Relaxed crystal structures

V2O3(OH) (Pm), relaxed in r2SCAN+U:
{"group": "Pm", "cell": {"a": 4.771, "b": 2.977, "c": 4.486, "beta": 86.66}, "sites": [["V", "1a", 0.987, 0, 0.987], ["V", "1b", 0.5229, 0.5, 0.5217], ["O", "1a", 0.3538, 0, 0.2767], ["O", "1a", 0.6999, 0, 0.7483], ["O", "1b", 0.8442, 0.5, 0.2321], ["O", "1b", 0.1995, 0.5, 0.8041], ["H", "1a", 0.4735, 0, 0.0915]]}

V4O7F (Cm), relaxed in r2SCAN+U:
{"group": "Im", "cell": {"a": 5.859, "b": 6.315, "c": 6.682, "beta": 90.45}, "sites": [["V", "2a", 0, 0, 0.035], ["V", "2a", 0.5005, 0, 0.9554], ["V", "2a", 0.252, 0, 0.491], ["V", "2a", 0.7211, 0, 0.4696], ["F", "2a", 0.9906, 0, 0.686], ["O", "2a", 0.9921, 0, 0.298], ["O", "2a", 0.5133, 0, 0.2897], ["O", "2a", 0.5025, 0, 0.6885], ["O", "4b", 0.2485, 0.1933, -0.0056], ["O", "4b", 0.7505, 0.1954, -0.0107]]}

CrV3O8 (Cm), relaxed in r2SCAN+U:
{"group": "Im", "cell": {"a": 5.78, "b": 6.422, "c": 6.399, "beta": 90.82}, "sites": [["V", "2a", 0, 0, 0.025], ["V", "2a", 0.5054, 0, 1.0004], ["Cr", "2a", 0.2718, 0, 0.4994], ["V", "2a", 0.7646, 0, 0.514], ["O", "2a", 1.0042, 0, 0.6879], ["O", "2a", 1.0125, 0, 0.3006], ["O", "2a", 0.5286, 0, 0.2985], ["O", "2a", 0.5216, 0, 0.7094], ["O", "4b", 0.2521, 0.1901, -0.0006], ["O", "4b", 0.7785, 0.1961, 0.9999]]}

V2O3F (C2/m), relaxed in r2SCAN+U:
{"group": "C2/m", "cell": {"a": 9.358, "b": 5.885, "c": 4.67, "beta": 95.64}, "sites": [["V", "4g", 0, 0.2482, 0], ["V", "4i", 0.2224, 0, 0.5544], ["O", "8j", 0.1539, 0.2518, 0.3068], ["O", "4i", 0.0956, 0, 0.8022], ["F", "4i", 0.4019, 0, 0.1915]]}

V2O3F (Amm2), relaxed in PBE+U:
{"group": "Amm2", "cell": {"a": 2.998, "b": 6.349, "c": 6.893}, "sites": [["V", "2a", 0, 0, 0], ["V", "2b", 0.5, 0, 0.448], ["O", "2a", 0, 0, 0.2557], ["O", "4e", 0.5, 0.1927, 0.9554], ["F", "2a", 0, 0, 0.6487]]}
